Relaxed structures from a DFT study of Ni on Se's site in free-standing monolayer InSe

They can include metastable forms and reference structures, such as a clean host or a free molecule. Learned potentials proposed many of the starting structures, and made any amorphous part.

A slab (In72NiSe71, charge +1, net moment 1 μB), relaxed in HSE06:
144
Lattice="24.2335 0 0 -12.1167 20.9868 0 0 0 21" pbc="T T F"
Se 0 2.331 7.779
Se 4.076 2.321 7.884
Se 8.093 2.329 7.894
Se 12.117 2.333 7.908
Se 16.141 2.329 7.894
Se 20.157 2.32 7.881
Se 6.075 5.839 7.892
Se 10.103 5.83 7.907
Se 14.131 5.83 7.908
Se 18.159 5.839 7.891
Se -2.028 5.868 7.882
Se 2.028 5.867 7.884
Se -4.044 9.342 7.893
Se 4.044 9.342 7.894
Se 8.081 9.332 7.908
Se 12.117 9.327 7.914
Se 16.153 9.332 7.907
Se 0 9.36 7.868
Se -6.059 12.825 7.907
Se -2.022 12.831 7.902
Se 2.022 12.831 7.902
Se 6.06 12.825 7.908
Se 10.095 12.82 7.908
Se 14.139 12.82 7.907
Se -8.067 16.311 7.893
Se -4.035 16.318 7.902
Se 0 16.323 7.91
Se 4.035 16.318 7.903
Se 8.068 16.312 7.895
Se 12.116 16.304 7.892
Se -10.069 19.795 7.883
Se -6.03 19.805 7.868
Se -2.013 19.82 7.902
Se 2.013 19.82 7.903
Se 6.03 19.804 7.868
Se 10.069 19.794 7.882
In 0 -0.002 9.014
In -2.021 3.498 9.012
In 2.019 3.498 9.014
In 6.094 3.511 9.139
In 18.141 3.511 9.139
In -0.001 7.047 9.12
In 4.068 7.019 9.139
In 20.166 7.019 9.139
In 10.091 17.453 9.14
In 14.142 17.452 9.138
In -8.034 20.961 9.121
In 8.034 20.962 9.119
In 12.117 0.001 9.162
In 10.105 3.501 9.163
In 14.13 3.5 9.164
In 8.094 7.005 9.16
In 12.117 6.998 9.168
In 16.141 7.004 9.159
In -2.021 10.504 9.15
In 2.021 10.505 9.151
In 6.065 10.498 9.164
In 10.099 10.492 9.168
In 14.135 10.492 9.168
In 18.17 10.498 9.163
In -4.04 13.991 9.162
In 0 13.992 9.16
In 4.04 13.991 9.163
In 8.077 13.984 9.164
In 12.117 13.973 9.16
In 16.157 13.984 9.163
In -6.049 17.482 9.15
In -2.019 17.489 9.16
In 2.019 17.489 9.161
In 6.05 17.483 9.151
In -4.028 20.982 9.15
In 4.029 20.982 9.151
In -0.001 0.132 11.836
In -1.906 3.433 11.834
In 1.901 3.431 11.836
In 6.067 3.514 11.939
In 18.168 3.513 11.939
In 0 7.026 11.915
In 4.057 6.995 11.939
In 20.177 6.995 11.939
In 10.107 17.474 11.941
In 14.127 17.474 11.939
In -8.053 20.972 11.915
In 8.053 20.972 11.914
In 8.079 -0.001 11.952
In 12.117 0.001 11.962
In 16.155 -0.001 11.952
In 10.096 3.498 11.965
In 14.139 3.498 11.966
In 8.09 7.002 11.961
In 12.117 6.995 11.969
In 16.145 7.002 11.96
In -6.058 10.491 11.965
In -2.019 10.495 11.952
In 2.019 10.495 11.952
In 6.058 10.491 11.966
In 10.098 10.493 11.969
In 14.137 10.493 11.969
In -8.079 13.992 11.965
In -4.04 13.991 11.962
In 0 13.989 11.961
In 4.04 13.991 11.963
In 8.08 13.993 11.966
In 12.117 13.978 11.961
In -6.057 17.489 11.951
In -2.022 17.49 11.961
In 2.022 17.49 11.962
In 6.057 17.489 11.952
Se 3.966 2.343 13.098
Se 20.267 2.342 13.1
Se -1.992 5.762 13.1
Se 1.993 5.763 13.099
Se -10.142 19.878 13.1
Se 10.142 19.878 13.102
Ni -0.003 2.332 13.156
Se 8.06 2.33 13.208
Se 12.117 2.332 13.217
Se 16.174 2.33 13.209
Se 6.055 5.828 13.205
Se 10.095 5.827 13.221
Se 14.139 5.827 13.221
Se 18.179 5.828 13.205
Se -4.028 9.313 13.209
Se 0 9.32 13.208
Se 4.028 9.313 13.209
Se 8.075 9.327 13.221
Se 12.117 9.327 13.221
Se 16.159 9.326 13.221
Se -6.059 12.825 13.217
Se -2.021 12.819 13.212
Se 2.021 12.819 13.213
Se 6.059 12.825 13.218
Se 10.097 12.828 13.221
Se 14.138 12.828 13.221
Se -8.085 16.34 13.208
Se -4.045 16.325 13.213
Se 0 16.323 13.21
Se 4.045 16.325 13.213
Se 8.085 16.339 13.21
Se 12.117 16.327 13.205
Se -6.066 19.825 13.207
Se -2.024 19.825 13.213
Se 2.025 19.825 13.213
Se 6.066 19.825 13.208

A slab (In72NiSe71, charge +1, net moment 1 μB), relaxed in HSE06:
144
Lattice="24.2335 0 0 -12.1167 20.9868 0 0 0 21" pbc="T T F"
Se 0 2.332 7.753
Se 4.074 2.318 7.857
Se 8.086 2.332 7.921
Se 12.118 2.334 7.932
Se 16.149 2.333 7.922
Se 20.162 2.319 7.861
Se 6.068 5.835 7.914
Se 10.101 5.831 7.933
Se 14.134 5.831 7.934
Se 18.167 5.835 7.915
Se -2.024 5.865 7.861
Se 2.025 5.866 7.858
Se -4.042 9.334 7.922
Se 0.001 9.348 7.899
Se 4.044 9.334 7.922
Se 8.081 9.33 7.933
Se 12.118 9.328 7.938
Se 16.154 9.33 7.934
Se -6.059 12.825 7.932
Se -2.02 12.83 7.922
Se 2.021 12.831 7.922
Se 6.06 12.825 7.932
Se 10.098 12.823 7.933
Se 14.137 12.822 7.934
Se -8.074 16.317 7.922
Se -4.034 16.32 7.922
Se 0.001 16.323 7.925
Se 4.036 16.32 7.922
Se 8.075 16.317 7.922
Se 12.117 16.313 7.915
Se -10.069 19.799 7.859
Se -6.04 19.811 7.899
Se -2.014 19.82 7.922
Se 2.015 19.82 7.922
Se 6.042 19.811 7.9
Se 10.07 19.799 7.86
In 0.001 0.003 8.989
In -2.015 3.496 8.991
In 2.018 3.497 8.985
In 0.001 7.017 9.126
In -8.059 20.977 9.125
In 8.06 20.976 9.127
In 12.117 -0.001 9.182
In 6.069 3.503 9.155
In 10.102 3.501 9.186
In 14.133 3.501 9.187
In 18.166 3.503 9.157
In 4.049 7.002 9.155
In 8.087 7 9.183
In 12.117 6.998 9.192
In 16.149 7 9.184
In 20.186 7.002 9.157
In -6.062 10.496 9.187
In -2.02 10.502 9.17
In 2.021 10.502 9.17
In 6.064 10.496 9.186
In 10.1 10.493 9.192
In 14.135 10.493 9.192
In -8.077 13.986 9.186
In -4.037 13.992 9.182
In 0.001 13.994 9.179
In 4.039 13.992 9.182
In 8.079 13.987 9.186
In 12.117 13.982 9.184
In -6.051 17.484 9.17
In -2.017 17.488 9.179
In 2.018 17.488 9.179
In 6.052 17.484 9.17
In 10.097 17.478 9.156
In 14.138 17.478 9.156
In -4.03 20.983 9.17
In 4.032 20.984 9.17
In 2.067 3.525 11.788
In 22.171 3.523 11.794
In 12.117 20.937 11.793
In 0.001 7.002 11.922
In -8.072 20.984 11.922
In 8.073 20.984 11.923
In 8.077 -0.002 11.969
In 12.117 0 11.982
In 16.157 -0.002 11.97
In 6.058 3.507 11.958
In 10.096 3.5 11.987
In 14.139 3.5 11.987
In 18.177 3.507 11.96
In 4.047 6.99 11.958
In 8.083 6.999 11.984
In 12.117 6.996 11.993
In 16.152 6.999 11.985
In 20.188 6.99 11.96
In -6.058 10.491 11.987
In -2.017 10.494 11.97
In 2.018 10.494 11.969
In 6.06 10.491 11.987
In 10.098 10.493 11.993
In 14.136 10.493 11.993
In -8.08 13.993 11.987
In -4.038 13.992 11.982
In 0.001 13.991 11.979
In 4.039 13.992 11.982
In 8.081 13.993 11.987
In 12.117 13.986 11.985
In -6.057 17.491 11.969
In -2.019 17.489 11.979
In 2.02 17.489 11.979
In 6.058 17.491 11.97
In 10.107 17.486 11.959
In 14.128 17.486 11.959
Ni 0.008 2.333 13.094
Se 3.966 2.337 13.169
Se 8.054 2.331 13.226
Se 12.117 2.331 13.238
Se 16.181 2.331 13.227
Se 20.268 2.337 13.171
Se -1.987 5.764 13.171
Se 1.988 5.763 13.17
Se 6.046 5.822 13.227
Se 10.093 5.828 13.244
Se 14.141 5.828 13.244
Se 18.188 5.823 13.228
Se -4.025 9.307 13.226
Se 0.001 9.301 13.214
Se 4.026 9.307 13.226
Se 8.074 9.325 13.244
Se 12.117 9.328 13.247
Se 16.16 9.325 13.244
Se -6.057 12.826 13.238
Se -2.018 12.818 13.232
Se 2.019 12.817 13.232
Se 6.058 12.826 13.238
Se 10.099 12.83 13.244
Se 14.136 12.831 13.244
Se -8.089 16.345 13.226
Se -4.045 16.328 13.232
Se 0.001 16.323 13.233
Se 4.046 16.328 13.232
Se 8.09 16.345 13.226
Se 12.117 16.338 13.227
Se -6.081 19.835 13.214
Se -2.026 19.824 13.232
Se 2.027 19.824 13.232
Se 6.082 19.834 13.215
Se -10.138 19.882 13.17
Se 10.139 19.882 13.171

A slab (In72NiSe71), relaxed in HSE06:
144
Lattice="24.2335 0 0 -12.1167 20.9868 0 0 0 21" pbc="T T F"
Se 0 2.332 7.727
Se 4.046 2.324 7.873
Se 8.076 2.332 7.921
Se 12.116 2.333 7.928
Se 16.157 2.333 7.922
Se 20.184 2.323 7.871
Se -2.021 5.836 7.876
Se 2.016 5.839 7.873
Se 6.058 5.829 7.91
Se 10.095 5.828 7.929
Se 14.135 5.828 7.929
Se 18.173 5.831 7.912
Se -4.04 9.328 7.92
Se -0.003 9.339 7.897
Se 4.038 9.326 7.92
Se 8.075 9.326 7.929
Se 12.114 9.326 7.932
Se 16.154 9.327 7.929
Se -6.06 12.824 7.93
Se -2.02 12.829 7.919
Se 2.019 12.826 7.921
Se 6.059 12.824 7.928
Se 10.096 12.824 7.929
Se 14.135 12.824 7.929
Se -8.078 16.322 7.92
Se -4.036 16.32 7.919
Se 0.001 16.323 7.923
Se 4.037 16.32 7.92
Se 8.08 16.323 7.921
Se 12.117 16.321 7.912
Se -10.092 19.816 7.876
Se -6.05 19.812 7.897
Se -2.019 19.82 7.921
Se 2.015 19.82 7.92
Se 6.045 19.813 7.899
Se 10.084 19.816 7.87
In -0.004 0.046 9.063
In -1.982 3.471 9.066
In 1.978 3.473 9.069
In -0.002 6.999 9.136
In -8.075 20.983 9.136
In 8.073 20.984 9.135
In 12.115 -0.001 9.177
In 6.043 3.494 9.156
In 10.093 3.495 9.181
In 14.139 3.495 9.181
In 18.19 3.496 9.157
In -4.031 6.987 9.159
In 4.028 6.983 9.156
In 8.071 6.992 9.177
In 12.115 6.993 9.184
In 16.159 6.992 9.177
In -6.056 10.49 9.181
In -2.017 10.494 9.167
In 2.014 10.491 9.166
In 6.054 10.491 9.181
In 10.094 10.493 9.184
In 14.135 10.493 9.183
In -8.079 13.994 9.181
In -4.038 13.992 9.177
In 0 13.991 9.175
In 4.037 13.99 9.177
In 8.077 13.994 9.18
In 12.116 13.995 9.177
In -10.101 17.501 9.159
In -6.056 17.49 9.167
In -2.019 17.488 9.175
In 2.02 17.489 9.175
In 6.057 17.491 9.167
In 10.103 17.503 9.157
In -4.044 20.983 9.167
In 4.039 20.984 9.167
In 4.027 0.002 11.934
In 20.205 0.006 11.933
In -0.003 0.219 11.867
In -1.829 3.385 11.87
In 1.823 3.384 11.875
In -0.004 6.984 11.934
In 8.064 0 11.966
In 12.115 0 11.976
In 16.165 0.002 11.966
In 6.006 3.495 11.956
In 10.082 3.494 11.981
In 14.149 3.495 11.98
In 18.226 3.496 11.957
In -4.011 6.956 11.959
In 4.01 6.952 11.956
In 8.064 6.988 11.977
In 12.115 6.992 11.983
In 16.165 6.989 11.977
In -6.05 10.482 11.98
In -2.016 10.485 11.967
In 2.012 10.481 11.966
In 6.048 10.482 11.98
In 10.093 10.494 11.983
In 14.137 10.494 11.983
In -8.084 14.004 11.981
In -4.039 13.991 11.976
In 0 13.988 11.975
In 4.039 13.989 11.975
In 8.082 14.003 11.98
In 12.116 14.003 11.977
In -10.117 17.533 11.959
In -6.064 17.496 11.967
In -2.022 17.49 11.975
In 2.024 17.491 11.975
In 6.065 17.497 11.966
In 10.122 17.534 11.957
Se 3.937 2.339 13.157
Se 8.039 2.334 13.213
Se 12.116 2.334 13.227
Se 16.193 2.337 13.213
Se 20.295 2.341 13.161
Se -1.979 5.738 13.158
Se 1.975 5.738 13.157
Se 6.037 5.817 13.222
Se 10.088 5.827 13.231
Se 14.142 5.828 13.232
Se 18.194 5.82 13.221
Se -4.024 9.296 13.216
Se -0.003 9.303 13.215
Se 4.022 9.292 13.213
Se 8.071 9.321 13.231
Se 12.115 9.326 13.234
Se 16.159 9.322 13.232
Se -6.061 12.823 13.226
Se -2.02 12.817 13.225
Se 2.019 12.814 13.223
Se 6.06 12.823 13.227
Se 10.099 12.831 13.232
Se 14.133 12.83 13.232
Se -4.046 16.326 13.225
Se 0.001 16.323 13.226
Se 4.047 16.326 13.224
Se 12.118 16.344 13.22
Se -8.098 16.351 13.216
Se 8.101 16.353 13.212
Se -6.081 19.83 13.215
Se -2.029 19.826 13.223
Se 2.026 19.827 13.225
Se 6.08 19.833 13.212
Se -10.157 19.902 13.158
Se 10.155 19.903 13.161
Ni -0.007 2.326 13.273

A slab (In72NiSe71, net moment 2 μB), relaxed in HSE06:
144
Lattice="24.2335 0 0 -12.1167 20.9868 0 0 0 21" pbc="T T F"
Se 4.05 2.303 7.822
Se 8.078 2.323 7.841
Se 12.106 2.328 7.836
Se 16.132 2.333 7.835
Se 20.157 2.342 7.821
Se 10.077 5.833 7.848
Se 14.111 5.839 7.836
Se 18.149 5.846 7.833
Se -2.044 5.858 7.821
Se -4.05 9.347 7.835
Se 12.096 9.339 7.85
Se 16.136 9.344 7.834
Se -6.056 12.835 7.834
Se 14.124 12.839 7.845
Se -8.065 16.323 7.837
Se -4.016 16.311 7.841
Se -10.059 19.817 7.807
Se -6.032 19.806 7.842
Se -1.998 19.81 7.842
Se -0.06 2.359 7.853
Se 2.003 5.813 7.864
Se 6.041 5.822 7.864
Se 0.002 9.316 7.863
Se 4.036 9.307 7.881
Se 8.064 9.328 7.869
Se -2.006 12.816 7.852
Se 2.033 12.814 7.863
Se 6.065 12.821 7.883
Se 10.089 12.835 7.867
Se 0.021 16.313 7.853
Se 4.057 16.32 7.862
Se 8.094 16.336 7.88
Se 12.114 16.339 7.861
Se 2.035 19.817 7.853
Se 6.071 19.828 7.863
Se 10.102 19.839 7.858
In 0.038 0.008 9.063
In 12.13 -0.001 9.098
In 16.164 0.01 9.106
In 20.2 0.031 9.108
In 2.014 3.459 9.073
In 6.051 3.479 9.094
In 10.092 3.496 9.094
In 14.118 3.505 9.088
In 18.148 3.51 9.082
In 22.141 3.54 9.111
In -0.023 6.98 9.111
In 4.017 6.971 9.13
In 8.061 6.992 9.114
In 12.097 7.003 9.097
In 16.13 7.011 9.085
In 20.172 7.013 9.081
In -2.022 10.484 9.106
In 2.017 10.484 9.121
In 6.048 10.486 9.133
In 10.083 10.501 9.116
In 14.119 10.505 9.096
In 18.161 10.504 9.087
In -8.077 13.993 9.091
In -4.03 13.981 9.097
In 0.012 13.982 9.11
In 4.042 13.991 9.123
In 8.079 14.003 9.133
In 12.113 14.005 9.111
In -10.082 17.5 9.086
In -6.037 17.474 9.092
In -2 17.479 9.099
In 2.035 17.486 9.11
In 6.067 17.498 9.121
In 10.109 17.519 9.128
In -8.055 20.97 9.094
In -4.016 20.978 9.093
In 16.178 0.013 11.907
In 0.255 0.066 11.859
In 20.235 0.06 11.907
In 2.03 3.254 11.87
In 6.077 3.474 11.894
In 10.098 3.496 11.892
In 14.107 3.508 11.887
In 18.104 3.527 11.88
In 22.057 3.611 11.937
In -0.03 6.944 11.91
In 3.986 6.917 11.931
In 8.055 6.99 11.913
In 12.091 7.006 11.897
In 16.116 7.019 11.884
In 20.133 7.05 11.879
In -2.019 10.474 11.906
In 2.015 10.473 11.919
In 6.039 10.475 11.934
In 10.08 10.502 11.916
In 14.115 10.508 11.895
In 18.153 10.514 11.885
In -8.072 13.984 11.888
In -4.023 13.972 11.897
In 0.016 13.978 11.909
In 4.045 13.991 11.922
In 8.086 14.019 11.933
In 12.111 14.009 11.91
In -10.058 17.467 11.886
In -6.021 17.458 11.89
In -1.991 17.475 11.899
In 2.043 17.485 11.909
In 6.079 17.508 11.918
In 10.143 17.574 11.93
In -8.001 20.939 11.9
In -3.994 20.972 11.891
In 0.026 20.984 11.898
Ni -0.142 2.369 12.988
Se 8.096 2.314 13.15
Se 1.952 5.656 13.116
Se 14.11 5.839 13.144
Se 18.131 5.858 13.136
Se 16.135 9.346 13.143
Se -8.046 16.305 13.148
Se 10.226 19.97 13.11
Se 4.104 2.269 13.178
Se 12.108 2.33 13.152
Se 16.11 2.346 13.155
Se 20.08 2.37 13.186
Se 6.043 5.798 13.163
Se 10.083 5.825 13.154
Se -2.109 5.931 13.193
Se -0.001 9.29 13.155
Se 4.016 9.273 13.17
Se 8.07 9.319 13.175
Se 12.104 9.335 13.156
Se -4.073 9.365 13.155
Se -6.057 12.832 13.152
Se -2.005 12.809 13.156
Se 2.029 12.81 13.171
Se 6.065 12.824 13.173
Se 10.101 12.835 13.174
Se 14.134 12.838 13.151
Se -4.006 16.301 13.152
Se 0.024 16.312 13.159
Se 4.062 16.328 13.17
Se 12.141 16.347 13.158
Se 8.117 16.372 13.169
Se -9.991 19.763 13.189
Se -5.991 19.782 13.153
Se -1.984 19.807 13.152
Se 2.045 19.821 13.155
Se 6.1 19.847 13.153

A slab (In72NiSe71, charge -1, net moment 1 μB), relaxed in HSE06:
144
Lattice="24.2335 0 0 -12.1167 20.9868 0 0 0 21" pbc="T T F"
Se 12.103 2.327 7.741
Se 16.131 2.334 7.746
Se 20.172 2.355 7.747
Se -2.051 5.835 7.748
Se 14.106 5.842 7.741
Se 18.147 5.846 7.739
Se -4.054 9.347 7.747
Se 16.131 9.348 7.741
Se -6.062 12.84 7.743
Se 4.033 2.305 7.76
Se 8.071 2.322 7.756
Se -0.098 2.391 7.801
Se 1.993 5.793 7.806
Se 6.029 5.821 7.784
Se 10.07 5.835 7.758
Se -0.002 9.302 7.784
Se 4.03 9.295 7.804
Se 8.058 9.329 7.784
Se 12.089 9.344 7.759
Se -2.006 12.811 7.765
Se 2.032 12.808 7.777
Se 6.065 12.822 7.801
Se 10.086 12.843 7.785
Se 14.118 12.848 7.76
Se -8.074 16.335 7.758
Se -4.019 16.311 7.755
Se 0.022 16.31 7.765
Se 4.06 16.32 7.777
Se 8.102 16.348 7.806
Se 12.11 16.354 7.786
Se -10.079 19.842 7.766
Se -6.04 19.81 7.765
Se -2 19.809 7.755
Se 2.038 19.816 7.765
Se 6.079 19.834 7.785
Se 10.116 19.864 7.811
In 12.132 0 9.006
In 16.171 0.014 9.021
In 20.204 0.061 9.047
In 6.035 3.474 9.014
In 10.088 3.494 9
In 14.12 3.505 8.992
In 18.165 3.505 8.993
In -0.047 6.956 9.045
In 8.048 6.988 9.026
In 12.093 7.004 9.002
In 16.135 7.008 8.99
In 20.183 7 8.994
In -2.023 10.473 9.021
In 2.007 10.472 9.039
In 10.077 10.506 9.027
In 14.117 10.51 9.003
In 18.161 10.504 8.994
In -8.08 14.002 9.002
In -4.031 13.978 9.006
In 0.011 13.976 9.021
In 4.039 13.991 9.037
In 12.109 14.022 9.028
In -10.089 17.522 9.018
In -6.041 17.479 9.009
In -2.001 17.478 9.01
In 2.037 17.486 9.021
In 6.07 17.509 9.039
In -8.062 20.979 9.04
In -4.022 20.977 9.008
In 0.028 0.072 9.056
In 1.978 3.44 9.053
In 3.995 6.954 9.063
In 6.037 10.483 9.05
In 8.077 14.015 9.051
In 10.112 17.548 9.066
In 22.11 3.556 9.2
In 12.148 -0.002 11.805
In 16.187 0.02 11.822
In 20.245 0.09 11.849
In 1.953 3.102 11.847
In 6.082 3.465 11.812
In 10.103 3.494 11.797
In 14.11 3.507 11.789
In 18.128 3.521 11.789
In -0.053 6.903 11.847
In 8.043 6.986 11.824
In 12.089 7.007 11.8
In 16.121 7.016 11.787
In 20.153 7.022 11.791
In -2.021 10.455 11.822
In 2.007 10.457 11.836
In 6.026 10.465 11.85
In 10.074 10.507 11.826
In 14.113 10.513 11.801
In 18.155 10.511 11.79
In -8.072 13.99 11.799
In -4.021 13.964 11.806
In 0.017 13.969 11.82
In 4.042 13.988 11.835
In 12.108 14.027 11.826
In -10.059 17.49 11.816
In -6.019 17.455 11.807
In -1.988 17.471 11.809
In 2.046 17.485 11.82
In 6.082 17.517 11.836
In -7.99 20.937 11.849
In -3.989 20.97 11.807
In 0.303 0.266 11.85
In 3.95 6.873 11.864
In 8.086 14.033 11.85
In 10.158 17.628 11.866
In -1.959 3.453 12.069
Se 1.932 5.603 13.03
Se 14.105 5.842 13.044
Se 18.122 5.86 13.041
Se 16.13 9.348 13.045
Se 10.248 20.011 13.032
Se 4.159 2.261 13.118
Se 8.118 2.312 13.062
Se 12.111 2.33 13.058
Se 16.1 2.353 13.058
Se 20.035 2.369 13.131
Se 6.045 5.793 13.081
Se 10.082 5.826 13.057
Se -2.13 5.94 13.128
Se -0.003 9.281 13.071
Se 4.01 9.256 13.082
Se 8.068 9.319 13.085
Se 12.1 9.337 13.061
Se -4.084 9.363 13.059
Se -6.059 12.831 13.059
Se -2.005 12.802 13.063
Se 2.029 12.804 13.081
Se 6.064 12.822 13.082
Se 10.1 12.839 13.085
Se 14.132 12.841 13.058
Se -8.041 16.301 13.064
Se -3.999 16.292 13.062
Se 0.027 16.307 13.067
Se 4.061 16.324 13.082
Se 8.124 16.384 13.083
Se 12.142 16.354 13.084
Se -9.979 19.76 13.118
Se -5.965 19.767 13.079
Se -1.973 19.802 13.061
Se 2.045 19.82 13.063
Se 6.094 19.844 13.072
Ni -0.024 2.354 13.261

A slab (In72NiSe71, charge +1, net moment 1 μB), relaxed in rev-vdW-DF2:
144
Lattice="24.2958 0 0 -12.1479 21.0408 0 0 0 21" pbc="T T F"
Se 0 2.338 7.738
Se 4.084 2.326 7.842
Se 20.211 2.325 7.839
Se -2.031 5.882 7.841
Se 2.031 5.881 7.841
Se 0 9.378 7.836
Se -10.094 19.849 7.841
Se 10.094 19.848 7.841
Se -6.051 19.859 7.836
Se 6.05 19.859 7.836
Se 8.109 2.336 7.858
Se 12.148 2.34 7.873
Se 16.186 2.336 7.858
Se 10.126 5.845 7.871
Se 14.169 5.845 7.871
Se 6.087 5.852 7.852
Se 18.209 5.852 7.851
Se -4.053 9.362 7.858
Se 4.053 9.362 7.858
Se 8.1 9.354 7.871
Se 12.148 9.352 7.877
Se 16.195 9.354 7.871
Se -6.076 12.857 7.872
Se -2.027 12.862 7.866
Se 2.026 12.863 7.866
Se 6.075 12.857 7.873
Se 10.122 12.856 7.871
Se 14.173 12.855 7.871
Se -8.092 16.357 7.858
Se -4.047 16.362 7.866
Se 0 16.365 7.871
Se 4.046 16.362 7.866
Se 8.091 16.356 7.858
Se 12.148 16.351 7.851
Se -2.021 19.871 7.866
Se 2.02 19.871 7.866
In 0 0.002 9.016
In -2.024 3.506 9.016
In 2.023 3.506 9.019
In 8.105 -0.002 9.149
In 16.19 -0.002 9.149
In 6.1 3.52 9.139
In 18.196 3.52 9.138
In 4.073 7.029 9.139
In 20.222 7.029 9.139
In 0 7.055 9.123
In -2.026 10.527 9.149
In 2.026 10.527 9.149
In -6.069 17.53 9.149
In 6.069 17.529 9.149
In 10.121 17.505 9.138
In 14.174 17.506 9.138
In -8.062 21.02 9.123
In 8.062 21.021 9.123
In 12.148 0.001 9.158
In 10.126 3.51 9.162
In 14.169 3.51 9.162
In 8.109 7.02 9.159
In 12.148 7.015 9.165
In 16.187 7.02 9.158
In 6.078 10.522 9.162
In 10.124 10.52 9.165
In 14.171 10.52 9.165
In 18.217 10.522 9.161
In -4.051 14.027 9.158
In 0 14.027 9.156
In 4.05 14.027 9.158
In 8.099 14.023 9.162
In 12.148 14.016 9.158
In 16.196 14.023 9.162
In -2.025 17.534 9.156
In 2.024 17.534 9.156
In 0.001 0.096 11.842
In -1.941 3.459 11.842
In 1.936 3.457 11.846
In 6.075 3.522 11.947
In 18.221 3.522 11.946
In 0.001 7.039 11.927
In 4.063 7.007 11.947
In 20.232 7.007 11.947
In 10.136 17.525 11.946
In 14.159 17.525 11.946
In -8.076 21.03 11.928
In 8.076 21.03 11.928
In 8.097 0.001 11.957
In 12.148 0.001 11.966
In 16.198 0.001 11.957
In 10.117 3.509 11.971
In 14.178 3.509 11.971
In 8.105 7.018 11.967
In 12.148 7.013 11.973
In 16.191 7.017 11.966
In -6.073 10.515 11.97
In -2.025 10.519 11.957
In 2.024 10.519 11.957
In 6.073 10.515 11.97
In 10.123 10.521 11.973
In 14.173 10.521 11.973
In -8.103 14.031 11.97
In -4.051 14.027 11.966
In 0 14.025 11.964
In 4.05 14.027 11.966
In 8.102 14.031 11.97
In 12.148 14.021 11.966
In -6.075 17.535 11.957
In -2.027 17.535 11.964
In 2.027 17.535 11.964
In 6.075 17.535 11.957
Ni -0.003 2.337 13.055
Se 3.983 2.347 13.165
Se 20.313 2.347 13.166
Se -1.999 5.784 13.165
Se 1.999 5.784 13.166
Se -4.038 9.333 13.25
Se -8.109 16.384 13.249
Se 0 16.365 13.248
Se -10.163 19.925 13.165
Se 6.081 19.876 13.25
Se 10.163 19.925 13.165
Se 8.077 2.337 13.251
Se 12.148 2.339 13.255
Se 16.219 2.337 13.25
Se 6.069 5.842 13.252
Se 10.12 5.844 13.262
Se 14.176 5.844 13.262
Se 18.226 5.842 13.252
Se 0 9.344 13.25
Se 4.038 9.333 13.25
Se 8.096 9.35 13.262
Se 16.2 9.35 13.261
Se 12.148 9.352 13.261
Se -6.075 12.858 13.255
Se -2.026 12.852 13.25
Se 2.025 12.852 13.251
Se 6.075 12.858 13.255
Se 10.124 12.862 13.261
Se 14.172 12.862 13.261
Se -4.055 16.368 13.25
Se 4.055 16.368 13.25
Se 8.109 16.384 13.25
Se 12.148 16.372 13.252
Se -6.081 19.876 13.25
Se -2.03 19.876 13.251
Se 2.03 19.876 13.251
